Relaxed structures from a DFT study of these cases:
- tricarbonyl(1,3-cyclohexadiene)ruthenium adsorbed on bare Mo(110)
- the reaction Ru(chd)(CO)3 → Ru(chd)(CO)2* + CO* (Ru(chd)(CO)3 = tricarbonyl(1,3-cyclohexadiene)ruthenium) on bare Mo(110)
- the reaction Ru(chd)(CO)3 → Ru(CO)3* + chd* (Ru(chd)(CO)3 = tricarbonyl(1,3-cyclohexadiene)ruthenium) on bare Mo(110)

They can include metastable forms and reference structures, such as a clean host or a free molecule. Learned potentials proposed many of the starting structures, and made any amorphous part.

A slab (C9H8Mo64O3Ru), relaxed in r2SCAN+rVV10 with the first 32 atoms held:
85
Lattice="10.8912 0 0 -3.6304 10.2683 0 0 0 27.5" pbc="T T F"
Mo 0.908 1.284 6
Mo 3.63 1.284 6
Mo 6.353 1.284 6
Mo 9.076 1.284 6
Mo 0 3.851 6
Mo 2.723 3.851 6
Mo 5.446 3.851 6
Mo 8.168 3.851 6
Mo -0.908 6.418 6
Mo 1.815 6.418 6
Mo 4.538 6.418 6
Mo 7.261 6.418 6
Mo -1.815 8.985 6
Mo 0.908 8.985 6
Mo 3.63 8.985 6
Mo 6.353 8.985 6
Mo 0 0 8.223
Mo 2.723 0 8.223
Mo 5.446 0 8.223
Mo 8.168 0 8.223
Mo -0.908 2.567 8.223
Mo 1.815 2.567 8.223
Mo 4.538 2.567 8.223
Mo 7.261 2.567 8.223
Mo -1.815 5.134 8.223
Mo 0.908 5.134 8.223
Mo 3.63 5.134 8.223
Mo 6.353 5.134 8.223
Mo -2.723 7.701 8.223
Mo 0 7.701 8.223
Mo 2.723 7.701 8.223
Mo 5.446 7.701 8.223
Mo 0.884 1.261 10.42
Mo -0.009 3.837 10.438
Mo 2.69 3.819 10.412
Mo 4.556 6.458 10.416
Mo 3.647 8.994 10.433
Mo 6.369 9.016 10.42
Mo 3.621 1.277 10.465
Mo 6.339 1.296 10.471
Mo 9.058 1.296 10.461
Mo 5.463 3.836 10.461
Mo 8.153 3.858 10.47
Mo -0.885 6.394 10.466
Mo 1.818 6.413 10.506
Mo 7.262 6.427 10.467
Mo -1.802 8.974 10.451
Mo 0.945 8.968 10.465
Mo 10.885 0.004 12.544
Mo 3.713 5.073 12.489
Mo 1.763 2.542 12.588
Mo -0.892 2.586 12.576
Mo 7.181 2.622 12.617
Mo -1.794 5.132 12.576
Mo -2.718 7.707 12.566
Mo 5.464 7.76 12.585
Mo -0.911 10.249 12.56
Mo 4.53 10.242 12.571
Mo 1.813 10.255 12.581
Mo 4.531 2.51 12.712
Mo 6.405 5.149 12.717
Mo -0.078 7.746 12.656
Mo 0.921 5.092 12.773
Mo 2.747 7.708 12.804
C 2.556 4.033 14.026
C 4.33 6.496 13.997
O 2.965 2.798 14.347
C 1.242 7.072 14.262
O 5.62 6.518 14.353
O 0.205 7.563 14.797
Ru 2.687 5.809 14.917
H 5.012 4.787 16.242
H 1.319 3.156 16.516
C 3.973 4.925 16.53
H 0.308 5.449 16.511
H 3.592 2.828 16.706
C 1.368 5.28 16.676
C 3.566 6.249 16.855
H 4.248 7.088 16.905
C 2.156 6.429 16.95
H 1.719 7.415 17.052
C 3.293 3.754 17.195
C 1.767 3.912 17.164
H 3.654 3.696 18.229
H 1.337 3.756 18.162

A slab (C9H8Mo64O3Ru), relaxed in r2SCAN+rVV10 with the first 32 atoms held:
85
Lattice="10.8912 0 0 -3.6304 10.2683 0 0 0 27.5" pbc="T T F"
Mo 0.908 1.284 6
Mo 3.63 1.284 6
Mo 6.353 1.284 6
Mo 9.076 1.284 6
Mo 0 3.851 6
Mo 2.723 3.851 6
Mo 5.446 3.851 6
Mo 8.168 3.851 6
Mo -0.908 6.418 6
Mo 1.815 6.418 6
Mo 4.538 6.418 6
Mo 7.261 6.418 6
Mo -1.815 8.985 6
Mo 0.908 8.985 6
Mo 3.63 8.985 6
Mo 6.353 8.985 6
Mo 0 0 8.223
Mo 2.723 0 8.223
Mo 5.446 0 8.223
Mo 8.168 0 8.223
Mo -0.908 2.567 8.223
Mo 1.815 2.567 8.223
Mo 4.538 2.567 8.223
Mo 7.261 2.567 8.223
Mo -1.815 5.134 8.223
Mo 0.908 5.134 8.223
Mo 3.63 5.134 8.223
Mo 6.353 5.134 8.223
Mo -2.723 7.701 8.223
Mo 0 7.701 8.223
Mo 2.723 7.701 8.223
Mo 5.446 7.701 8.223
Mo 0.925 1.324 10.416
Mo 0.016 3.86 10.433
Mo 2.738 3.881 10.42
Mo 4.514 6.395 10.42
Mo 3.621 8.971 10.438
Mo 6.32 8.953 10.412
Mo 3.632 1.293 10.466
Mo 6.376 1.26 10.466
Mo 9.08 1.28 10.506
Mo 5.459 3.84 10.451
Mo 8.206 3.834 10.464
Mo -0.921 6.43 10.471
Mo 1.798 6.43 10.46
Mo 7.252 6.412 10.465
Mo -1.797 8.97 10.461
Mo 0.892 8.992 10.47
Mo 3.624 5.138 12.544
Mo -3.548 10.207 12.488
Mo 1.834 2.626 12.585
Mo 4.543 2.574 12.566
Mo 0.9 5.109 12.571
Mo 6.35 5.115 12.56
Mo 9.075 5.12 12.581
Mo 2.74 7.721 12.575
Mo 5.393 7.675 12.587
Mo -0.08 7.756 12.617
Mo 1.836 10.267 12.576
Mo 2.774 0.015 12.716
Mo 7.183 2.611 12.656
Mo 8.162 7.645 12.712
Mo -0.883 2.575 12.804
Mo 4.551 10.227 12.774
C 0.696 1.365 13.997
C 6.185 9.166 14.026
C 8.498 1.929 14.259
O 6.592 7.931 14.347
O 1.987 1.385 14.353
O 7.463 2.427 14.796
Ru 9.946 0.673 14.917
H -2.246 9.925 16.24
H 7.571 0.312 16.514
H 4.953 8.289 16.522
C -3.285 10.062 16.527
C 8.632 0.145 16.677
H 7.227 7.965 16.704
C -0.063 1.117 16.853
C 9.418 1.296 16.949
H 0.618 1.958 16.899
H 8.981 2.282 17.051
C 6.928 8.89 17.194
C 5.402 9.047 17.167
H 7.292 8.832 18.228
H 4.975 8.894 18.166

A slab (C9H8Mo64O3Ru), relaxed in r2SCAN+rVV10 with the first 32 atoms held:
85
Lattice="10.8912 0 0 -3.6304 10.2683 0 0 0 27.5" pbc="T T F"
Mo 0.908 1.284 6
Mo 3.63 1.284 6
Mo 6.353 1.284 6
Mo 9.076 1.284 6
Mo 0 3.851 6
Mo 2.723 3.851 6
Mo 5.446 3.851 6
Mo 8.168 3.851 6
Mo -0.908 6.418 6
Mo 1.815 6.418 6
Mo 4.538 6.418 6
Mo 7.261 6.418 6
Mo -1.815 8.985 6
Mo 0.908 8.985 6
Mo 3.63 8.985 6
Mo 6.353 8.985 6
Mo 0 0 8.223
Mo 2.723 0 8.223
Mo 5.446 0 8.223
Mo 8.168 0 8.223
Mo -0.908 2.567 8.223
Mo 1.815 2.567 8.223
Mo 4.538 2.567 8.223
Mo 7.261 2.567 8.223
Mo -1.815 5.134 8.223
Mo 0.908 5.134 8.223
Mo 3.63 5.134 8.223
Mo 6.353 5.134 8.223
Mo -2.723 7.701 8.223
Mo 0 7.701 8.223
Mo 2.723 7.701 8.223
Mo 5.446 7.701 8.223
Mo 0.898 1.266 10.43
Mo 2.682 3.826 10.414
Mo -1.809 8.981 10.442
Mo 3.653 8.986 10.431
Mo 6.363 9.011 10.424
Mo 3.618 1.278 10.452
Mo 6.356 1.282 10.457
Mo 9.07 1.296 10.461
Mo 0.003 3.835 10.459
Mo 5.454 3.843 10.457
Mo 8.158 3.866 10.46
Mo -0.896 6.405 10.454
Mo 1.817 6.418 10.493
Mo 4.539 6.43 10.453
Mo 7.248 6.426 10.473
Mo 0.94 8.973 10.462
Mo 2.723 0.026 12.576
Mo 1.817 2.526 12.646
Mo 4.595 2.535 12.583
Mo 7.235 2.616 12.602
Mo 9.967 2.59 12.564
Mo 3.654 4.989 12.556
Mo -1.813 5.154 12.579
Mo -2.718 7.714 12.565
Mo -0.093 7.791 12.637
Mo 5.446 7.758 12.614
Mo 4.55 10.231 12.58
Mo 1.849 10.251 12.576
Mo 7.257 10.261 12.551
Mo 6.392 5.146 12.721
Mo 0.888 5.167 12.722
Mo 2.741 7.702 12.787
C 4.308 6.401 13.98
C 2.019 4.134 14.28
O 5.6 6.473 14.347
C 1.276 7.263 14.294
O 1.963 2.949 14.727
O 0.22 7.742 14.785
Ru 2.615 5.896 14.958
H 4.842 4.617 16.236
C 3.851 4.922 16.561
H 0.306 5.985 16.701
C 1.339 5.675 16.825
C 3.66 6.31 16.812
H 4.46 7.038 16.768
H 3.149 2.927 16.864
H 0.95 3.58 16.897
C 2.3 6.707 16.968
H 2.023 7.753 17.017
C 3.05 3.905 17.333
C 1.572 4.31 17.416
H 3.486 3.819 18.336
H 1.227 4.325 18.458

A slab (C9H8Mo64O3Ru), relaxed in r2SCAN+rVV10 with the first 32 atoms held:
85
Lattice="10.8912 0 0 -3.6304 10.2683 0 0 0 27.5" pbc="T T F"
Mo 0.908 1.284 6
Mo 3.63 1.284 6
Mo 6.353 1.284 6
Mo 9.076 1.284 6
Mo 0 3.851 6
Mo 2.723 3.851 6
Mo 5.446 3.851 6
Mo 8.168 3.851 6
Mo -0.908 6.418 6
Mo 1.815 6.418 6
Mo 4.538 6.418 6
Mo 7.261 6.418 6
Mo -1.815 8.985 6
Mo 0.908 8.985 6
Mo 3.63 8.985 6
Mo 6.353 8.985 6
Mo 0 0 8.223
Mo 2.723 0 8.223
Mo 5.446 0 8.223
Mo 8.168 0 8.223
Mo -0.908 2.567 8.223
Mo 1.815 2.567 8.223
Mo 4.538 2.567 8.223
Mo 7.261 2.567 8.223
Mo -1.815 5.134 8.223
Mo 0.908 5.134 8.223
Mo 3.63 5.134 8.223
Mo 6.353 5.134 8.223
Mo -2.723 7.701 8.223
Mo 0 7.701 8.223
Mo 2.723 7.701 8.223
Mo 5.446 7.701 8.223
Mo 6.359 1.262 10.431
Mo 0.009 3.897 10.414
Mo 1.829 6.433 10.43
Mo 4.544 6.414 10.442
Mo 3.608 8.967 10.424
Mo 0.918 1.277 10.457
Mo 3.632 1.282 10.457
Mo 9.064 1.278 10.453
Mo 5.468 3.824 10.461
Mo 8.169 3.849 10.494
Mo 2.724 3.864 10.453
Mo -0.892 6.42 10.458
Mo 7.277 6.411 10.454
Mo -1.833 8.989 10.46
Mo 0.893 8.987 10.461
Mo 6.341 8.993 10.473
Mo 2.668 0.009 12.602
Mo 5.483 0.001 12.579
Mo 1.866 2.523 12.584
Mo 4.567 2.542 12.576
Mo -0.762 2.593 12.557
Mo 0.943 5.148 12.645
Mo 3.608 5.125 12.575
Mo 6.239 5.194 12.637
Mo -0.027 7.708 12.564
Mo 2.727 7.707 12.55
Mo 5.434 7.693 12.564
Mo 8.152 7.693 12.579
Mo 4.485 10.249 12.612
Mo 9.039 5.141 12.724
Mo 7.262 10.229 12.721
Mo 7.265 2.55 12.788
C 9.008 1.508 13.979
O 9.376 0.267 14.346
C 7.201 4.086 14.29
C -0.488 4.402 14.273
O 0.61 4.851 14.723
O 6.395 4.921 14.784
Ru 8.93 3.272 14.957
H -0.036 1.579 16.247
C -0.644 2.421 16.567
H 8.101 5.437 16.691
H 8.44 1.165 16.775
C 8.871 2.157 16.817
C 8.726 4.559 16.819
H 1.017 3.733 16.855
H -0.308 5.604 16.893
H 6.978 3.244 17.011
C 8.058 3.318 16.965
C 0.062 3.512 17.331
C -0.799 4.78 17.412
H 0.29 3.132 18.334
H -0.926 5.101 18.453

A slab (C9H8Mo64O3Ru), relaxed in r2SCAN+rVV10 with the first 32 atoms held:
85
Lattice="10.8912 0 0 -3.6304 10.2683 0 0 0 27.5" pbc="T T F"
Mo 0.908 1.284 6
Mo 3.63 1.284 6
Mo 6.353 1.284 6
Mo 9.076 1.284 6
Mo 0 3.851 6
Mo 2.723 3.851 6
Mo 5.446 3.851 6
Mo 8.168 3.851 6
Mo -0.908 6.418 6
Mo 1.815 6.418 6
Mo 4.538 6.418 6
Mo 7.261 6.418 6
Mo -1.815 8.985 6
Mo 0.908 8.985 6
Mo 3.63 8.985 6
Mo 6.353 8.985 6
Mo 0 0 8.223
Mo 2.723 0 8.223
Mo 5.446 0 8.223
Mo 8.168 0 8.223
Mo -0.908 2.567 8.223
Mo 1.815 2.567 8.223
Mo 4.538 2.567 8.223
Mo 7.261 2.567 8.223
Mo -1.815 5.134 8.223
Mo 0.908 5.134 8.223
Mo 3.63 5.134 8.223
Mo 6.353 5.134 8.223
Mo -2.723 7.701 8.223
Mo 0 7.701 8.223
Mo 2.723 7.701 8.223
Mo 5.446 7.701 8.223
Mo 6.335 1.242 10.412
Mo 0.003 3.869 10.433
Mo 8.201 3.881 10.416
Mo -0.883 6.443 10.42
Mo 0.895 8.955 10.42
Mo 3.621 8.971 10.438
Mo 0.879 1.313 10.464
Mo 3.628 1.273 10.465
Mo 9.071 1.285 10.506
Mo 2.739 3.842 10.471
Mo 5.426 3.862 10.461
Mo 1.833 6.405 10.46
Mo 4.55 6.406 10.47
Mo 7.269 6.422 10.467
Mo -1.829 8.993 10.451
Mo 6.323 8.998 10.466
Mo 7.176 2.623 12.488
Mo 0.006 7.697 12.544
Mo 1.803 2.56 12.581
Mo 0.886 5.117 12.571
Mo 3.708 5.076 12.617
Mo -1.766 5.171 12.585
Mo -2.718 7.708 12.565
Mo 2.736 7.723 12.575
Mo 5.437 7.72 12.575
Mo 1.81 10.21 12.587
Mo -0.925 10.259 12.56
Mo 4.485 2.542 12.713
Mo 6.35 5.187 12.716
Mo -3.563 10.209 12.656
Mo -0.91 2.592 12.805
Mo 4.494 10.267 12.772
C 6.576 1.192 14.024
C 8.315 3.678 13.997
C 9.881 0.959 14.262
O 5.276 1.159 14.348
O 7.905 4.903 14.353
O 10.689 0.144 14.796
Ru 8.209 1.9 14.916
H 6.494 3.769 16.25
C 6.958 2.828 16.532
H 5 9.792 16.504
H 2.504 10.013 16.505
C 8.13 0.473 16.671
H 5.095 1.791 16.697
C 8.965 1.587 16.948
C 8.341 2.865 16.859
H 8.918 3.781 16.911
H 10.039 1.49 17.049
C 6.706 0.41 17.157
C 6.066 1.804 17.191
H 5.89 2.123 18.225
H 3.065 10.218 18.153

A slab (C9H8Mo64O3Ru), relaxed in r2SCAN+rVV10 with the first 32 atoms held:
85
Lattice="10.8912 0 0 -3.6304 10.2683 0 0 0 27.5" pbc="T T F"
Mo 0.908 1.284 6
Mo 3.63 1.284 6
Mo 6.353 1.284 6
Mo 9.076 1.284 6
Mo 0 3.851 6
Mo 2.723 3.851 6
Mo 5.446 3.851 6
Mo 8.168 3.851 6
Mo -0.908 6.418 6
Mo 1.815 6.418 6
Mo 4.538 6.418 6
Mo 7.261 6.418 6
Mo -1.815 8.985 6
Mo 0.908 8.985 6
Mo 3.63 8.985 6
Mo 6.353 8.985 6
Mo 0 0 8.223
Mo 2.723 0 8.223
Mo 5.446 0 8.223
Mo 8.168 0 8.223
Mo -0.908 2.567 8.223
Mo 1.815 2.567 8.223
Mo 4.538 2.567 8.223
Mo 7.261 2.567 8.223
Mo -1.815 5.134 8.223
Mo 0.908 5.134 8.223
Mo 3.63 5.134 8.223
Mo 6.353 5.134 8.223
Mo -2.723 7.701 8.223
Mo 0 7.701 8.223
Mo 2.723 7.701 8.223
Mo 5.446 7.701 8.223
Mo 0.913 1.279 10.442
Mo 9.09 1.299 10.429
Mo -0.022 3.833 10.424
Mo -0.902 6.396 10.431
Mo 3.64 9.031 10.413
Mo 3.646 1.276 10.454
Mo 6.369 1.286 10.458
Mo 2.711 3.859 10.473
Mo 5.428 3.855 10.46
Mo 8.154 3.852 10.461
Mo 1.803 6.412 10.453
Mo 4.548 6.412 10.458
Mo 7.262 6.416 10.457
Mo -1.793 8.958 10.461
Mo 0.908 8.983 10.493
Mo 6.354 8.999 10.453
Mo 8.204 0.015 12.646
Mo 2.609 0.058 12.637
Mo -0.903 2.572 12.55
Mo 1.804 2.557 12.565
Mo 4.521 2.558 12.579
Mo 7.234 2.573 12.564
Mo -1.778 5.135 12.579
Mo 0.853 5.113 12.613
Mo 6.298 5.143 12.602
Mo -2.694 7.676 12.576
Mo 2.869 7.727 12.556
Mo 5.497 7.657 12.584
Mo 7.237 10.259 12.575
Mo 5.41 0.006 12.723
Mo 3.632 5.094 12.721
Mo 0.005 7.684 12.788
C 1.75 6.64 13.978
O 2.115 5.398 14.346
C -0.065 9.215 14.292
C 3.137 9.541 14.277
O 4.238 9.983 14.724
O -0.869 10.05 14.785
Ru 1.667 8.403 14.957
H 3.599 6.718 16.242
C 2.987 7.556 16.564
H 4.459 0.294 16.695
H 1.185 6.291 16.771
C 1.612 7.285 16.814
C 1.458 9.687 16.822
H 6.943 0.469 16.894
H 4.645 8.871 16.862
H -0.285 8.365 17.012
C 0.795 8.443 16.965
C 3.689 8.646 17.333
C 2.824 9.912 17.414
H 3.914 8.265 18.337
H 2.697 10.234 18.455

A slab (C9H8Mo64O3Ru), relaxed in r2SCAN+rVV10 with the first 32 atoms held:
85
Lattice="10.8912 0 0 -3.6304 10.2683 0 0 0 27.5" pbc="T T F"
Mo 0.908 1.284 6
Mo 3.63 1.284 6
Mo 6.353 1.284 6
Mo 9.076 1.284 6
Mo 0 3.851 6
Mo 2.723 3.851 6
Mo 5.446 3.851 6
Mo 8.168 3.851 6
Mo -0.908 6.418 6
Mo 1.815 6.418 6
Mo 4.538 6.418 6
Mo 7.261 6.418 6
Mo -1.815 8.985 6
Mo 0.908 8.985 6
Mo 3.63 8.985 6
Mo 6.353 8.985 6
Mo 0 0 8.223
Mo 2.723 0 8.223
Mo 5.446 0 8.223
Mo 8.168 0 8.223
Mo -0.908 2.567 8.223
Mo 1.815 2.567 8.223
Mo 4.538 2.567 8.223
Mo 7.261 2.567 8.223
Mo -1.815 5.134 8.223
Mo 0.908 5.134 8.223
Mo 3.63 5.134 8.223
Mo 6.353 5.134 8.223
Mo -2.723 7.701 8.223
Mo 0 7.701 8.223
Mo 2.723 7.701 8.223
Mo 5.446 7.701 8.223
Mo 0.916 1.281 10.45
Mo 9.082 1.292 10.431
Mo 8.136 3.833 10.437
Mo -0.897 6.432 10.449
Mo -1.796 9.006 10.424
Mo 0.92 9.003 10.43
Mo 3.63 8.965 10.429
Mo 3.635 1.289 10.456
Mo 6.365 1.27 10.477
Mo 5.441 3.849 10.45
Mo 0.013 3.853 10.469
Mo 2.706 3.86 10.469
Mo 1.8 6.407 10.473
Mo 4.553 6.404 10.476
Mo 7.26 6.415 10.462
Mo 6.337 8.99 10.472
Mo -0.889 2.565 12.54
Mo 9.027 5.055 12.519
Mo 2.734 0.002 12.568
Mo 7.226 2.533 12.598
Mo 1.797 2.59 12.602
Mo 4.524 2.591 12.56
Mo 3.603 5.152 12.611
Mo -0.049 7.702 12.624
Mo 2.759 7.705 12.551
Mo -2.682 7.821 12.63
Mo 1.801 10.246 12.629
Mo -3.608 10.263 12.601
Mo 8.209 0.01 12.719
Mo 0.936 5.147 12.689
Mo 6.326 5.088 12.689
Mo 5.538 7.649 12.694
C -1.466 6.607 14.035
O -0.186 6.365 14.336
C 3.145 9.222 14.447
H 5.12 0.447 14.624
H 2.701 8.209 14.642
C 4.606 9.136 14.603
C 8.187 1.291 14.703
Ru 7.549 6.241 14.672
C 9.001 0.073 14.752
H 8.778 2.189 14.921
H 5.044 8.155 14.856
H 10.033 0.041 15.111
C 6.021 0.041 15.195
H 6.35 2.156 15.489
C 6.917 1.224 15.565
C 7.895 4.795 15.826
C 6.825 7.254 16.106
H 1.89 9.885 16.071
H 7.227 1.135 16.612
O 8.137 3.935 16.556
O 6.457 7.855 17.019

A slab (C9H8Mo64O3Ru), relaxed in r2SCAN+rVV10 with the first 32 atoms held:
85
Lattice="10.8912 0 0 -3.6304 10.2683 0 0 0 27.5" pbc="T T F"
Mo 0.908 1.284 6
Mo 3.63 1.284 6
Mo 6.353 1.284 6
Mo 9.076 1.284 6
Mo 0 3.851 6
Mo 2.723 3.851 6
Mo 5.446 3.851 6
Mo 8.168 3.851 6
Mo -0.908 6.418 6
Mo 1.815 6.418 6
Mo 4.538 6.418 6
Mo 7.261 6.418 6
Mo -1.815 8.985 6
Mo 0.908 8.985 6
Mo 3.63 8.985 6
Mo 6.353 8.985 6
Mo 0 0 8.223
Mo 2.723 0 8.223
Mo 5.446 0 8.223
Mo 8.168 0 8.223
Mo -0.908 2.567 8.223
Mo 1.815 2.567 8.223
Mo 4.538 2.567 8.223
Mo 7.261 2.567 8.223
Mo -1.815 5.134 8.223
Mo 0.908 5.134 8.223
Mo 3.63 5.134 8.223
Mo 6.353 5.134 8.223
Mo -2.723 7.701 8.223
Mo 0 7.701 8.223
Mo 2.723 7.701 8.223
Mo 5.446 7.701 8.223
Mo 9.085 1.297 10.425
Mo 5.407 3.825 10.412
Mo 8.146 3.81 10.387
Mo -0.896 6.436 10.448
Mo 7.276 6.415 10.435
Mo -1.79 9.011 10.423
Mo 0.909 9.008 10.437
Mo 0.911 1.296 10.472
Mo 3.626 1.282 10.459
Mo 6.363 1.254 10.472
Mo 0.008 3.88 10.461
Mo 2.692 3.861 10.464
Mo 1.828 6.407 10.531
Mo 4.553 6.397 10.463
Mo 3.633 8.971 10.45
Mo 6.35 8.994 10.482
Mo 4.495 2.575 12.536
Mo 6.34 4.999 12.524
Mo 2.739 7.731 12.523
Mo 5.444 0.005 12.627
Mo 7.254 2.541 12.617
Mo 1.794 2.626 12.603
Mo 9.975 2.576 12.58
Mo 9.011 5.062 12.555
Mo 5.522 7.697 12.638
Mo -3.576 10.258 12.594
Mo -0.872 10.26 12.588
Mo 0.918 5.168 12.733
Mo -0.061 7.729 12.657
Mo -2.685 7.804 12.667
Mo 3.686 5.18 12.821
Mo 4.53 10.221 12.764
C -1.336 6.394 14.022
C 5.405 5.978 14.213
O -0.056 6.492 14.42
C 8.684 1.644 14.472
Ru 7.414 6.416 14.485
H 6.752 2.758 14.629
C 9.234 0.293 14.677
H 9.494 2.403 14.65
C 3.275 9.86 14.738
O 4.261 5.881 14.788
C 4.686 9.472 14.819
H 10.295 0.176 14.945
H 2.608 9.016 14.955
C 7.407 2.035 15.211
H 5.015 8.5 15.177
H 5.498 1.07 15.5
C 6.56 0.822 15.589
H 7.655 2.655 16.079
C 7.343 7.469 16.07
H 6.739 0.566 16.641
O 7.286 8.194 16.962
